Relaxed structures from a DFT study of N on O's site in a stack of amorphous Al2O3 between Ru(0001) electrodes

They can include metastable forms and reference structures, such as a clean host or a free molecule. Learned potentials proposed many of the starting structures, and made any amorphous part.

A periodic cell (Al56NO83Ru75), relaxed in r2SCAN:
215
Lattice="9.7515 0 0 0.3751 9.7442 0 0.039 -0.5959 27.3026" pbc="T T T"
Ru 3.435 0.406 0.037
Ru 8.672 1.702 0.029
Ru 4.109 2.951 0.037
Ru 9.443 4.255 0.02
Ru 4.862 5.55 0.011
Ru 0.43 6.84 0.044
Ru 3.043 7.552 0.012
Ru 8.306 8.88 0.001
Ru 6.053 1.032 0.077
Ru 1.531 2.352 0.06
Ru 2.238 4.987 0.069
Ru 5.623 8.206 0.061
Ru 6.42 5.168 2.041
Ru 4.911 -0.043 2.093
Ru 7.552 0.601 2.087
Ru 0.406 1.247 2.088
Ru 3.041 1.916 2.139
Ru 5.651 2.576 2.104
Ru 8.284 3.202 2.068
Ru 3.783 4.491 2.114
Ru 9.04 5.805 2.092
Ru 1.912 6.467 2.092
Ru 4.522 7.085 2.087
Ru 7.175 7.754 2.068
Ru 9.794 8.397 2.079
Ru 2.659 9.062 2.06
Ru 1.136 3.845 2.152
Ru 3.421 0.399 4.239
Ru 6.053 1.056 4.24
Ru 8.677 1.692 4.227
Ru 6.795 3.652 4.206
Ru 9.411 4.298 4.245
Ru 4.931 5.597 4.224
Ru 7.542 6.251 4.241
Ru 0.403 6.899 4.242
Ru 3.05 7.563 4.215
Ru 5.671 8.191 4.213
Ru 8.308 8.84 4.223
Ru 1.184 9.485 4.227
Ru 1.554 2.333 4.271
Ru 4.178 2.992 4.25
Ru 2.304 4.939 4.252
Ru 7.55 0.61 6.329
Ru 6.435 5.163 6.346
Ru 4.925 -0.029 6.366
Ru 0.42 1.256 6.412
Ru 3.067 1.915 6.44
Ru 5.707 2.53 6.385
Ru 8.32 3.205 6.382
Ru 1.164 3.861 6.402
Ru 3.809 4.512 6.39
Ru 9.064 5.813 6.369
Ru 1.924 6.473 6.352
Ru 4.554 7.098 6.383
Ru 7.174 7.764 6.411
Ru 9.801 8.416 6.398
Ru 2.687 9.07 6.389
Ru 6.786 3.673 8.392
Ru 2.333 4.964 8.425
Ru 4.947 5.633 8.416
Ru 7.581 6.26 8.437
Ru 0.428 6.922 8.444
Ru 3.025 7.516 8.416
Ru 1.241 9.462 8.438
Ru 3.413 0.384 8.473
Ru 8.735 1.717 8.519
Ru 1.575 2.327 8.477
Ru 4.251 3.021 8.468
Ru 9.423 4.33 8.468
Ru 5.631 8.168 8.465
Ru 8.373 8.803 8.53
Ru 6.075 1.023 8.596
N 7.711 0.588 9.795
O 4.753 -0.111 9.955
O 6.056 3.41 10.211
Al 9.52 2.443 10.749
Al 2.66 4.032 10.68
Al 7.651 7.09 10.828
O 1.562 2.534 10.998
O 8.83 4.105 11.101
Al 7 4.327 11.339
O 7.012 8.562 11.537
O 6.422 5.986 11.649
Al 5.098 -0.151 11.715
Al 7.703 0.31 11.8
O 3.932 3.628 11.917
O 1.779 5.019 11.972
O 8.942 6.653 12.143
O 9.057 1.503 12.171
Al 9.8 5.116 12.194
O 6.204 1.139 12.288
Al 2.241 1.779 12.428
O 3.823 1.029 12.467
Al 5.214 2.568 12.768
O 4.721 8.391 12.823
O 6.806 3.542 12.901
Al 5.569 6.808 12.99
O 1.511 0.324 13.141
O 8.834 9.132 13.239
Al 3.012 4.537 13.257
O 4.163 5.915 13.514
Al 8.606 7.49 13.709
Al 3.501 9.417 13.695
Al 9.583 0.594 13.816
O 2.259 2.884 13.776
O 9.367 4.391 13.788
Al 7.966 3.313 14.235
O 6.911 7.121 14.217
O 4.759 3.145 14.43
O 8.422 1.666 14.841
O 2.23 5.184 14.771
O 9.896 6.944 14.851
O 3.031 8.152 14.98
Al 0.519 5.172 15.134
O 3.573 0.688 15.18
Al 3.234 2.472 15.24
Al 3.5 6.361 15.219
O 0.373 -0.125 15.465
O 7.201 4.074 15.624
Al 5.42 4.139 15.904
O 5.137 5.941 15.862
Al 6.528 7.29 15.989
Al 1.154 7.914 15.995
Al 7.678 0.702 16.326
O 7.828 8.655 16.347
O 1.796 2.304 16.407
Al 3.739 9.177 16.384
O 3.866 3.535 16.622
O 9.641 4.704 16.614
Al 0.784 0.971 16.782
O 6.201 1.469 16.76
O 2.471 6.757 16.772
O 5.195 8.341 16.877
Al 8.009 4.596 17.188
O 7.417 6.362 17.334
O 2.01 -0.192 17.549
O 8.983 1.234 17.634
O 0.361 8.003 17.622
Al 2.605 3.053 17.818
O 6.108 3.991 17.827
Al 5.612 2.259 18.142
Al 8.434 7.679 18.063
Al 2.927 6.226 18.357
Al 5.578 7.877 18.547
O 3.877 1.944 18.64
O 4.667 6.348 18.64
O 8.567 3.952 18.841
O 2.492 4.608 18.821
Al 1.427 8.679 18.888
O 1.174 2.533 18.986
O 7.166 8.582 18.978
Al 9.135 2.247 19.172
Al 5.574 4.979 19.202
O 2.497 7.446 19.547
O 6.637 1.669 19.567
O 9.01 6.816 19.734
O 4.87 8.935 19.739
Al 1.594 3.84 20.138
O 10.032 9.199 20.091
Al 6.122 0.006 20.243
Al 8.477 5.147 20.24
O 6.719 5.862 20.175
Al 3.424 1.469 20.278
O 4.992 3.811 20.305
O 2.266 0.172 20.567
Al 3.532 8.244 20.812
Al 6.227 2.832 20.944
O 9.384 1.837 21.018
Al 8.905 8.08 21.041
O 2.659 2.87 21.145
O 7.736 3.809 21.2
O 0.494 4.764 21.155
O 4.872 1.076 21.27
O 7.26 -0.429 21.544
Al 0.704 0.407 21.529
O 4.883 7.312 21.791
Al 6.297 6.229 21.858
O 7.977 6.773 22.267
O 2.586 7.99 22.314
Al 8.412 2.627 22.363
O 9.9 8.819 22.54
O 6.504 2.368 22.628
Al 2.651 2.74 22.886
Al 0.605 4.809 22.945
O 1.635 1.308 23.042
Al 5.044 0.951 23.058
O 5.966 5.072 23.149
Al 7.951 -0.153 23.314
Al 4.133 7.74 23.396
O 4.219 2.449 23.576
O 9.123 3.77 23.567
O 2.161 4.266 23.576
O 3.776 -0.215 23.668
O 8.671 1.399 23.693
O 0.415 6.354 23.728
Al 1.462 7.775 23.658
Al 5.673 3.46 23.903
O 6.293 0.21 23.966
Al 8.472 6.703 23.991
O 2.993 6.778 24.412
O 5.648 7.444 24.354
Al 2.299 0.423 24.452
O 8.3 8.313 24.632
Al 5.946 5.814 24.897
Al 8.583 2.68 25.001
Al 2.908 5.127 25.043
O 1.533 8.962 24.961
O 4.657 4.602 25.125
O 6.839 3.048 25.161
O 7.671 5.718 25.155
Al 6.585 8.731 25.206
O 2.894 1.327 25.835
Ru 1.2 8.863 27.236
Ru 6.808 3.024 27.283
Ru 7.618 5.676 27.295

A periodic cell (Al56NO83Ru75), relaxed in r2SCAN:
215
Lattice="9.7515 0 0 0.3751 9.7442 0 0.039 -0.5959 27.3026" pbc="T T T"
Ru 3.344 0.439 0.047
Ru 8.581 1.73 0.035
Ru 4.015 2.986 0.04
Ru 9.356 4.293 0.027
Ru 4.781 5.579 0.011
Ru 7.498 6.303 0
Ru 2.958 7.588 0.021
Ru 8.227 8.911 0.012
Ru 5.967 1.06 0.074
Ru 1.445 2.386 0.055
Ru 2.152 5.026 0.067
Ru 0.343 6.871 0.052
Ru 5.532 8.239 0.06
Ru 6.327 5.198 2.043
Ru 4.816 -0.013 2.091
Ru 7.459 0.636 2.099
Ru 0.314 1.279 2.086
Ru 2.945 1.951 2.136
Ru 5.558 2.613 2.098
Ru 8.188 3.239 2.069
Ru 1.04 3.881 2.148
Ru 3.688 4.532 2.114
Ru 8.949 5.844 2.098
Ru 1.817 6.503 2.102
Ru 4.431 7.125 2.088
Ru 7.078 7.791 2.072
Ru 9.703 8.438 2.089
Ru 2.56 9.098 2.072
Ru 3.309 0.432 4.238
Ru 5.947 1.098 4.235
Ru 8.577 1.738 4.248
Ru 4.074 3.033 4.244
Ru 6.694 3.687 4.213
Ru 9.312 4.336 4.242
Ru 2.193 4.982 4.248
Ru 4.828 5.638 4.224
Ru 7.443 6.287 4.241
Ru 0.304 6.941 4.246
Ru 2.942 7.609 4.224
Ru 5.574 8.228 4.233
Ru 8.207 8.877 4.249
Ru 1.453 2.377 4.265
Ru 1.071 9.527 4.268
Ru 6.315 5.196 6.348
Ru 4.817 0.007 6.358
Ru 7.426 0.655 6.382
Ru 0.322 1.304 6.417
Ru 2.95 1.945 6.415
Ru 5.601 2.597 6.362
Ru 8.201 3.277 6.371
Ru 1.055 3.896 6.413
Ru 3.696 4.563 6.376
Ru 8.954 5.855 6.397
Ru 1.807 6.524 6.358
Ru 4.435 7.143 6.387
Ru 7.062 7.783 6.385
Ru 9.696 8.452 6.432
Ru 2.563 9.109 6.406
Ru 4.095 3.066 8.416
Ru 6.68 3.684 8.406
Ru 2.22 5.02 8.444
Ru 4.809 5.681 8.423
Ru 7.464 6.284 8.434
Ru 2.922 7.549 8.425
Ru 3.333 0.423 8.459
Ru 5.867 1.063 8.452
Ru 8.61 1.712 8.486
Ru 1.495 2.39 8.481
Ru 9.33 4.365 8.482
Ru 0.32 6.89 8.47
Ru 5.545 8.229 8.453
Ru 8.273 8.946 8.525
Ru 0.624 -0.178 8.562
O 4.763 -0.08 9.958
N 8.856 0.367 10.031
O 6.239 3.315 10.269
Al 2.727 3.961 10.659
Al 9.582 2.283 10.799
Al 7.804 7.049 10.813
O 1.637 2.435 10.971
O 8.947 4.026 11.077
Al 7.141 4.287 11.365
O 7.224 8.585 11.423
O 6.571 5.963 11.648
Al 5.286 -0.171 11.666
Al 7.968 0.259 11.826
O 4.017 3.556 11.879
O 1.885 4.949 11.957
O 9.078 6.594 12.135
O 6.41 1.12 12.186
Al 9.911 5.034 12.184
O 9.174 1.604 12.393
Al 2.387 1.73 12.41
O 4.004 1.01 12.483
Al 5.346 2.517 12.726
O 4.916 8.368 12.782
O 6.914 3.516 12.927
Al 5.692 6.758 12.989
O 1.672 0.274 13.137
Al 3.134 4.477 13.24
O 9.022 9.077 13.25
O 4.272 5.873 13.473
Al 8.744 7.434 13.702
Al 3.679 9.38 13.678
O 2.362 2.836 13.759
O 9.479 4.346 13.794
Al 9.745 0.564 13.868
Al 8.101 3.224 14.229
O 7.04 7.097 14.211
O 4.852 3.119 14.397
O 2.347 5.141 14.754
O 8.537 1.596 14.923
O 9.998 6.893 14.873
O 3.236 8.11 14.938
Al 0.637 5.12 15.134
O 3.691 0.662 15.184
Al 3.336 2.432 15.224
Al 3.611 6.334 15.183
O 0.526 -0.184 15.483
O 7.315 4.007 15.622
O 5.245 5.902 15.832
Al 5.527 4.098 15.878
Al 6.633 7.26 15.987
Al 1.201 7.862 16.051
Al 7.758 0.67 16.365
O 1.879 2.276 16.392
O 7.933 8.623 16.374
Al 3.834 9.132 16.366
O 3.965 3.491 16.608
O 9.754 4.67 16.622
O 2.549 6.749 16.741
Al 0.883 0.936 16.796
O 6.273 1.427 16.777
O 5.298 8.307 16.872
Al 8.111 4.565 17.176
O 7.516 6.327 17.332
O 2.113 -0.224 17.558
O 9.078 1.185 17.661
O 0.444 7.983 17.675
Al 2.676 3.041 17.797
O 6.177 3.963 17.822
Al 5.653 2.238 18.131
Al 8.506 7.659 18.088
Al 2.973 6.22 18.341
Al 5.644 7.845 18.546
O 3.923 1.932 18.639
O 4.714 6.325 18.608
O 8.636 3.922 18.841
O 2.54 4.599 18.795
Al 1.516 8.705 18.937
O 1.245 2.516 18.983
O 7.222 8.559 18.995
Al 9.215 2.224 19.173
Al 5.616 4.958 19.177
O 6.635 1.648 19.582
O 2.544 7.41 19.558
O 4.912 8.89 19.735
O 9.044 6.787 19.754
Al 1.643 3.842 20.123
O 10.052 9.165 20.108
Al 6.137 -0.011 20.249
Al 8.511 5.122 20.234
O 6.745 5.85 20.166
Al 3.431 1.455 20.263
O 5.015 3.817 20.301
O 2.265 0.141 20.492
Al 3.573 8.218 20.811
Al 6.249 2.835 20.932
O 9.412 1.816 21.015
Al 8.91 8.062 21.046
O 2.686 2.858 21.141
O 7.759 3.797 21.194
O 0.524 4.739 21.15
O 4.849 1.024 21.277
Al 0.722 0.372 21.53
O 7.272 -0.44 21.551
Al 6.304 6.207 21.848
O 4.889 7.295 21.813
O 7.97 6.765 22.277
O 2.594 8.032 22.31
Al 8.425 2.606 22.356
O 6.5 2.361 22.614
O 9.899 8.8 22.551
Al 2.65 2.724 22.88
Al 0.602 4.795 22.943
O 1.644 1.279 23.012
Al 5.032 0.937 23.058
O 5.961 5.063 23.149
Al 7.95 -0.166 23.316
Al 4.128 7.741 23.41
O 4.214 2.437 23.577
O 9.114 3.759 23.564
O 2.15 4.243 23.58
Al 1.456 7.768 23.648
O 3.775 -0.22 23.708
O 8.668 1.389 23.695
O 0.407 6.342 23.723
Al 5.663 3.449 23.89
O 6.29 0.204 23.956
Al 8.466 6.696 24
O 2.97 6.766 24.385
O 5.622 7.439 24.397
Al 2.277 0.413 24.454
O 8.284 8.306 24.64
Al 5.932 5.797 24.893
Al 8.561 2.676 25
Al 2.886 5.124 25.042
O 1.512 8.95 24.959
O 4.631 4.602 25.122
O 6.817 3.049 25.159
O 7.654 5.717 25.164
Al 6.572 8.741 25.21
O 2.812 1.36 25.827
Ru 1.111 8.897 27.243
Ru 6.73 3.055 27.285

A periodic cell (Al56NO83Ru75), relaxed in r2SCAN:
215
Lattice="9.7515 0 0 0.3751 9.7442 0 0.039 -0.5959 27.3026" pbc="T T T"
Ru 3.435 0.376 0.037
Ru 8.67 1.672 0.031
Ru 4.109 2.922 0.038
Ru 9.443 4.226 0.018
Ru 4.863 5.524 0.013
Ru 0.43 6.81 0.046
Ru 3.04 7.523 0.021
Ru 8.304 8.851 0.003
Ru 6.054 1.002 0.081
Ru 1.529 2.323 0.067
Ru 2.238 4.959 0.068
Ru 5.627 8.174 0.064
Ru 6.421 5.134 2.042
Ru 7.555 0.569 2.09
Ru 0.406 1.214 2.091
Ru 3.045 1.884 2.138
Ru 5.655 2.546 2.107
Ru 8.285 3.172 2.07
Ru 3.786 4.461 2.118
Ru 9.042 5.772 2.098
Ru 1.913 6.434 2.095
Ru 4.525 7.053 2.09
Ru 7.178 7.722 2.071
Ru 9.794 8.365 2.077
Ru 2.661 9.032 2.063
Ru 5.286 9.67 2.096
Ru 1.138 3.815 2.152
Ru 3.425 0.364 4.243
Ru 6.054 1.023 4.238
Ru 8.683 1.66 4.235
Ru 6.794 3.618 4.215
Ru 4.944 5.561 4.229
Ru 7.543 6.212 4.244
Ru 0.403 6.867 4.245
Ru 3.054 7.527 4.217
Ru 5.676 8.155 4.216
Ru 8.31 8.801 4.228
Ru 1.185 9.447 4.228
Ru 1.556 2.304 4.267
Ru 4.185 2.954 4.255
Ru 9.42 4.261 4.252
Ru 2.298 4.903 4.251
Ru 7.55 0.566 6.323
Ru 1.925 6.439 6.348
Ru 4.931 -0.072 6.369
Ru 0.449 1.217 6.394
Ru 3.056 1.872 6.43
Ru 5.712 2.491 6.408
Ru 8.313 3.18 6.391
Ru 1.171 3.811 6.412
Ru 3.82 4.479 6.379
Ru 6.433 5.123 6.366
Ru 9.064 5.775 6.383
Ru 4.563 7.053 6.377
Ru 7.184 7.722 6.428
Ru 9.804 8.377 6.402
Ru 2.691 9.027 6.388
Ru 8.739 1.64 8.437
Ru 4.204 2.995 8.422
Ru 2.354 4.935 8.405
Ru 4.948 5.567 8.433
Ru 0.424 6.882 8.447
Ru 3.036 7.463 8.417
Ru 1.25 9.425 8.433
Ru 3.431 0.347 8.463
Ru 1.579 2.288 8.538
Ru 6.803 3.591 8.451
Ru 9.451 4.292 8.468
Ru 7.572 6.214 8.454
Ru 5.634 8.13 8.472
Ru 6.088 0.977 8.587
Ru 8.385 8.773 8.557
N 7.752 0.577 9.84
O 4.772 -0.111 9.956
O 6.818 3.085 10.452
Al 8.651 2.519 10.691
Al 2.725 4.018 10.676
O 1.728 2.513 10.8
Al 7.691 7.146 10.835
O 8.873 4.256 11.139
Al 7.053 4.456 11.478
O 6.986 8.577 11.581
Al 5.057 -0.105 11.729
O 6.412 6.064 11.652
Al 7.665 0.287 11.883
O 4.105 3.721 11.852
O 1.869 5.028 11.963
O 8.947 1.576 12.174
Al 9.897 5.152 12.223
O 8.98 6.688 12.173
Al 2.152 1.768 12.3
O 3.764 1.047 12.416
O 6.175 1.14 12.383
Al 5.252 2.623 12.784
O 4.702 8.444 12.849
O 6.826 3.62 13.005
Al 5.578 6.891 13.002
O 1.453 0.349 13.117
Al 3.114 4.536 13.243
O 8.827 9.157 13.287
O 4.184 5.978 13.517
Al 3.089 -0.263 13.68
O 2.271 2.891 13.659
Al 8.634 7.503 13.742
Al 9.562 0.646 13.831
O 9.412 4.437 13.821
O 6.927 7.151 14.234
Al 8.014 3.371 14.295
O 4.699 3.252 14.399
O 2.282 5.157 14.772
O 8.436 1.712 14.876
O 9.936 6.972 14.872
O 3.025 8.2 14.989
O 3.553 0.75 15.159
Al 3.182 2.528 15.19
Al 0.574 5.204 15.164
Al 3.504 6.4 15.208
O 0.367 -0.087 15.471
O 7.198 4.101 15.67
Al 5.408 4.178 15.922
O 5.133 5.975 15.877
Al 6.531 7.321 15.999
Al 1.17 7.963 16.018
Al 7.677 0.728 16.343
O 1.76 2.362 16.375
O 7.835 8.682 16.363
Al 3.752 9.237 16.369
O 3.864 3.527 16.615
O 9.649 4.745 16.629
Al 0.775 1.011 16.781
O 6.193 1.489 16.758
O 2.455 6.766 16.757
O 5.194 8.379 16.874
Al 8.018 4.639 17.208
O 7.416 6.397 17.348
O 2.017 -0.149 17.537
O 8.976 1.259 17.647
O 0.374 8.055 17.646
Al 2.598 3.072 17.803
O 6.071 4.012 17.85
Al 5.588 2.276 18.135
Al 8.444 7.715 18.078
Al 2.907 6.25 18.347
Al 5.575 7.893 18.542
O 3.859 1.962 18.641
O 4.648 6.374 18.637
O 8.555 3.97 18.847
O 2.493 4.625 18.814
Al 1.446 8.747 18.92
O 1.167 2.555 18.973
O 7.157 8.605 18.988
Al 9.134 2.271 19.176
Al 5.537 4.999 19.218
O 2.476 7.457 19.544
O 6.589 1.689 19.579
O 8.996 6.827 19.738
O 4.852 8.941 19.735
Al 1.596 3.856 20.133
O 9.994 9.21 20.099
Al 8.463 5.166 20.247
O 6.702 5.875 20.175
Al 6.096 0.021 20.255
Al 3.398 1.462 20.269
O 4.963 3.85 20.347
O 2.216 0.166 20.502
Al 3.524 8.237 20.804
Al 6.214 2.869 20.944
O 9.372 1.85 21.015
Al 8.878 8.089 21.044
O 2.638 2.862 21.14
O 7.726 3.825 21.206
O 0.489 4.772 21.15
O 4.821 1.051 21.284
Al 0.679 0.406 21.531
O 7.233 -0.422 21.556
O 4.859 7.303 21.787
Al 6.278 6.225 21.861
O 7.959 6.773 22.265
O 2.573 8.028 22.309
Al 8.396 2.629 22.362
O 9.879 8.819 22.543
O 6.484 2.364 22.616
Al 2.64 2.732 22.88
Al 0.595 4.806 22.941
O 1.632 1.29 23.028
Al 5.028 0.946 23.063
O 5.954 5.065 23.151
Al 7.933 -0.151 23.323
Al 4.12 7.739 23.393
O 4.204 2.445 23.582
O 9.111 3.77 23.563
O 2.146 4.255 23.574
Al 1.448 7.774 23.649
O 3.771 -0.223 23.687
O 8.661 1.401 23.689
O 0.402 6.352 23.72
Al 5.659 3.453 23.904
O 6.28 0.217 23.981
Al 8.459 6.7 23.988
O 5.638 7.436 24.344
O 2.977 6.764 24.384
Al 2.287 0.413 24.453
O 8.283 8.308 24.633
Al 5.937 5.807 24.899
Al 8.575 2.683 25.001
Al 2.897 5.122 25.038
O 1.522 8.95 24.961
O 4.646 4.597 25.128
O 6.828 3.039 25.158
O 7.663 5.71 25.153
Al 6.566 8.722 25.208
O 2.884 1.308 25.838
Ru 1.201 8.833 27.234
Ru 6.808 2.994 27.283
Ru 7.614 5.647 27.294

A periodic cell (Al56O84Ru75), relaxed in r2SCAN:
215
Lattice="9.7515 0 0 0.3751 9.7442 0 0.039 -0.5959 27.3026" pbc="T T T"
Ru 3.428 0.398 0.035
Ru 8.665 1.695 0.024
Ru 4.103 2.943 0.034
Ru 9.438 4.25 0.016
Ru 4.854 5.543 0.009
Ru 0.426 6.832 0.042
Ru 3.038 7.543 0.017
Ru 6.048 1.024 0.073
Ru 1.525 2.345 0.057
Ru 2.233 4.981 0.066
Ru 5.618 8.197 0.059
Ru 6.414 5.157 2.039
Ru 7.547 0.592 2.082
Ru 0.4 1.238 2.083
Ru 3.035 1.907 2.134
Ru 5.647 2.568 2.098
Ru 8.278 3.193 2.06
Ru 1.131 3.837 2.148
Ru 3.778 4.481 2.113
Ru 9.035 5.795 2.088
Ru 1.905 6.457 2.093
Ru 4.519 7.078 2.087
Ru 7.17 7.745 2.063
Ru 9.787 8.389 2.075
Ru 2.652 9.055 2.06
Ru 5.281 9.692 2.087
Ru 3.416 0.387 4.234
Ru 6.048 1.047 4.234
Ru 8.672 1.683 4.229
Ru 4.175 2.982 4.247
Ru 6.789 3.639 4.21
Ru 9.402 4.284 4.243
Ru 2.297 4.929 4.247
Ru 4.927 5.589 4.222
Ru 7.536 6.24 4.237
Ru 0.396 6.89 4.237
Ru 3.045 7.552 4.211
Ru 5.666 8.182 4.217
Ru 8.303 8.83 4.221
Ru 1.175 9.476 4.23
Ru 1.545 2.321 4.266
Ru 7.542 0.599 6.328
Ru 6.428 5.151 6.347
Ru 1.914 6.464 6.344
Ru 4.917 -0.04 6.36
Ru 0.409 1.254 6.416
Ru 3.057 1.902 6.432
Ru 5.701 2.523 6.383
Ru 8.319 3.189 6.397
Ru 1.162 3.853 6.397
Ru 3.802 4.503 6.382
Ru 9.058 5.799 6.365
Ru 4.548 7.09 6.38
Ru 7.175 7.745 6.414
Ru 9.796 8.396 6.393
Ru 2.677 9.06 6.386
Ru 6.779 3.654 8.396
Ru 2.331 4.962 8.422
Ru 4.937 5.623 8.416
Ru 7.574 6.247 8.436
Ru 0.423 6.899 8.439
Ru 3.015 7.5 8.414
Ru 1.231 9.456 8.433
Ru 3.403 0.376 8.462
Ru 6.058 1.014 8.541
Ru 8.721 1.693 8.526
Ru 1.567 2.321 8.471
Ru 4.23 3.013 8.452
Ru 9.427 4.325 8.465
Ru 5.634 8.161 8.455
Ru 8.357 8.817 8.495
O 4.77 -0.09 9.939
O 7.74 0.584 9.956
O 6.116 3.382 10.236
Al 2.677 4.046 10.68
Al 9.546 2.47 10.754
Al 7.672 7.105 10.825
O 1.583 2.547 10.999
O 8.854 4.125 11.11
Al 7.027 4.34 11.349
O 7.045 8.584 11.531
Al 5.119 -0.133 11.703
O 6.447 6.001 11.651
Al 7.723 0.327 11.844
O 3.955 3.649 11.912
O 1.798 5.033 11.975
O 9.081 1.52 12.175
Al 9.822 5.136 12.205
O 8.964 6.673 12.152
O 6.221 1.149 12.31
Al 2.256 1.784 12.426
O 3.841 1.044 12.459
Al 5.233 2.587 12.766
O 4.746 8.406 12.809
O 6.826 3.559 12.914
Al 5.585 6.821 12.989
O 1.533 0.331 13.147
Al 3.034 4.547 13.257
O 8.852 9.149 13.262
O 4.178 5.931 13.511
Al 8.624 7.502 13.721
Al 3.53 9.429 13.693
Al 9.611 0.609 13.829
O 2.273 2.894 13.769
O 9.384 4.41 13.8
Al 7.985 3.33 14.247
O 6.926 7.136 14.221
O 4.766 3.168 14.426
O 2.249 5.191 14.772
O 8.445 1.682 14.85
O 9.91 6.959 14.866
O 3.074 8.166 14.977
Al 0.539 5.187 15.145
O 3.593 0.708 15.178
Al 3.244 2.486 15.236
Al 3.513 6.38 15.213
O 0.392 -0.116 15.472
O 7.212 4.085 15.636
Al 5.428 4.154 15.906
O 5.147 5.953 15.863
Al 6.542 7.305 15.992
Al 1.152 7.928 16.027
Al 7.692 0.713 16.33
O 1.801 2.32 16.401
O 7.847 8.667 16.352
Al 3.759 9.192 16.379
O 3.876 3.541 16.622
O 9.652 4.726 16.625
Al 0.799 0.981 16.787
O 6.214 1.476 16.762
O 2.468 6.77 16.764
O 5.213 8.352 16.878
Al 8.019 4.613 17.196
O 7.424 6.379 17.343
O 2.03 -0.179 17.546
O 8.996 1.243 17.64
O 0.377 8.036 17.654
Al 2.611 3.064 17.813
O 6.103 3.997 17.835
Al 5.608 2.262 18.139
Al 8.449 7.694 18.082
Al 2.916 6.239 18.351
Al 5.59 7.871 18.545
O 3.875 1.953 18.639
O 4.658 6.354 18.63
O 8.567 3.955 18.844
O 2.495 4.618 18.817
Al 1.455 8.731 18.928
O 1.181 2.545 18.981
O 7.169 8.591 18.989
Al 9.151 2.257 19.171
Al 5.556 4.984 19.203
O 6.601 1.672 19.581
O 2.485 7.44 19.552
O 9.002 6.813 19.739
O 4.862 8.922 19.731
Al 1.6 3.85 20.137
O 10 9.194 20.103
Al 8.471 5.152 20.243
O 6.708 5.865 20.171
Al 6.1 0.008 20.254
Al 3.403 1.457 20.266
O 4.978 3.83 20.323
O 2.22 0.159 20.488
Al 3.532 8.23 20.802
Al 6.227 2.858 20.938
O 9.379 1.837 21.012
Al 8.879 8.077 21.045
O 2.65 2.859 21.14
O 7.734 3.817 21.205
O 0.493 4.763 21.153
O 4.822 1.035 21.28
Al 0.687 0.392 21.53
O 7.236 -0.432 21.557
O 4.858 7.292 21.785
Al 6.281 6.219 21.857
O 7.96 6.768 22.265
O 2.576 8.039 22.306
Al 8.405 2.619 22.36
O 9.88 8.81 22.546
O 6.487 2.355 22.611
Al 2.643 2.727 22.88
Al 0.596 4.8 22.945
O 1.637 1.283 23.021
Al 5.032 0.94 23.059
O 5.958 5.057 23.145
Al 7.935 -0.159 23.321
Al 4.123 7.737 23.391
O 4.208 2.44 23.577
O 9.115 3.76 23.564
O 2.149 4.25 23.573
Al 1.449 7.773 23.646
O 3.776 -0.227 23.691
O 8.664 1.392 23.686
O 0.403 6.349 23.718
Al 5.661 3.448 23.898
O 6.283 0.215 23.979
Al 8.461 6.698 23.988
O 5.643 7.43 24.335
Al 2.289 0.409 24.45
O 2.975 6.764 24.375
O 8.283 8.306 24.636
Al 5.939 5.802 24.893
Al 8.573 2.669 25
Al 2.897 5.123 25.036
O 1.522 8.95 24.958
O 4.644 4.598 25.121
O 6.829 3.04 25.153
O 7.663 5.708 25.151
Al 6.562 8.719 25.204
O 2.878 1.319 25.828
Ru 1.195 8.854 27.232
Ru 6.803 3.016 27.278
Ru 7.612 5.665 27.291
Ru 8.339 8.275 27.296
